Relaxed structures: NiGe4

Films of NiGe4 with (101) faces were cut to different thicknesses. Each has the bulk's composition, and bare surfaces. The in-plane lattice was held at the bulk's, and all atoms relaxed.

The (101) surface of NiGe4 (P4/nbm), 3.8 Å film, relaxed in PBEsol:
10
Lattice="5.6076 0 0 0 7.653 0 0 0 15.4734" pbc="T T F"
Ge 1.457 5.896 6.587
Ge 4.151 5.896 6.587
Ni 0 4.069 6.845
Ge 1.583 2.406 7.178
Ge 4.025 2.406 7.178
Ge 1.221 0.213 8.296
Ge 4.386 0.213 8.296
Ni 2.804 6.203 8.628
Ge 1.347 4.376 8.886
Ge 4.261 4.376 8.886

The (101) surface of NiGe4 (P4/nbm), 3.8 Å film, relaxed in r2SCAN:
10
Lattice="5.585 0 0 0 7.8202 0 0 0 15.4734" pbc="T T F"
Ge 1.448 6.017 6.593
Ge 4.137 6.017 6.593
Ni 0 4.156 6.859
Ge 1.575 2.461 7.208
Ge 4.011 2.461 7.208
Ge 1.218 0.216 8.265
Ge 4.367 0.216 8.265
Ni 2.793 6.341 8.614
Ge 1.344 4.48 8.88
Ge 4.241 4.48 8.88

The (101) surface of NiGe4 (P4/nbm), 5.7 Å film, relaxed in PBEsol:
15
Lattice="5.6076 0 0 0 7.653 0 0 0 17.3814" pbc="T T F"
Ge 4.147 2.267 6.505
Ge 1.802 5.432 6.634
Ge 4.653 6.094 7.043
Ge 1.74 2.382 7.239
Ni 0.056 3.955 7.166
Ge 1.115 0.072 8.143
Ge 3.929 0.761 8.633
Ge 3.929 3.913 8.749
Ni 2.903 6.163 8.691
Ge 1.115 4.601 9.238
Ge 1.74 2.292 10.142
Ni 0.056 0.719 10.215
Ge 4.653 6.233 10.339
Ge 1.802 6.895 10.747
Ge 4.147 2.407 10.876

The (101) surface of NiGe4 (P4/nbm), 5.7 Å film, relaxed in r2SCAN:
15
Lattice="5.585 0 0 0 7.8202 0 0 0 17.3814" pbc="T T F"
Ge 4.231 2.422 6.516
Ge 1.529 5.946 6.525
Ge 4.205 5.865 6.751
Ge 1.816 2.546 7.153
Ni 0.112 4.118 7.213
Ge 1.363 0.243 8.214
Ge 4.094 0.676 8.474
Ni 2.933 6.298 8.691
Ge 4.094 4.099 8.907
Ge 1.363 4.533 9.167
Ni 0.112 0.658 10.169
Ge 1.816 2.229 10.229
Ge 4.205 6.731 10.631
Ge 4.231 2.353 10.865
Ge 1.529 6.65 10.857

The (101) surface of NiGe4 (P4/nbm), 7.6 Å film, relaxed in PBEsol:
20
Lattice="5.6076 0 0 0 7.653 0 0 0 19.2895" pbc="T T F"
Ge 4.212 2.268 6.6
Ge 1.598 5.887 6.685
Ge 4.209 5.952 6.764
Ge 1.775 2.514 7.095
Ni 0.069 4.092 7.065
Ge 1.315 0.282 8.29
Ge 4.306 0.361 8.302
Ge 3.853 3.984 8.608
Ni 2.847 6.146 8.947
Ge 1.144 4.472 9.085
Ge 1.66 2.256 10.204
Ni 5.564 0.582 10.343
Ge 4.558 2.744 10.681
Ge 1.488 6.446 11
Ge 4.105 6.367 10.988
Ni 2.735 2.636 12.224
Ge 1.029 4.214 12.195
Ge 4.203 0.776 12.525
Ge 1.206 0.841 12.605
Ge 4.199 4.46 12.689

The (101) surface of NiGe4 (P4/nbm), 7.6 Å film, relaxed in r2SCAN:
20
Lattice="5.585 0 0 0 7.8202 0 0 0 19.2895" pbc="T T F"
Ge 4.21 2.33 6.613
Ge 1.553 6.099 6.694
Ge 4.16 6.05 6.755
Ge 1.773 2.569 7.044
Ni 0.083 4.199 7.04
Ge 4.379 0.317 8.202
Ge 1.39 0.353 8.318
Ge 3.893 4.078 8.606
Ge 1.292 4.516 8.981
Ni 2.863 6.307 8.959
Ni 5.515 0.568 10.33
Ge 1.501 2.359 10.308
Ge 4.484 2.797 10.684
Ge 1.403 6.522 10.972
Ge 3.999 6.558 11.087
Ni 2.71 2.676 12.25
Ge 1.019 4.306 12.246
Ge 4.218 0.825 12.534
Ge 1.239 0.776 12.596
Ge 4.168 4.545 12.676
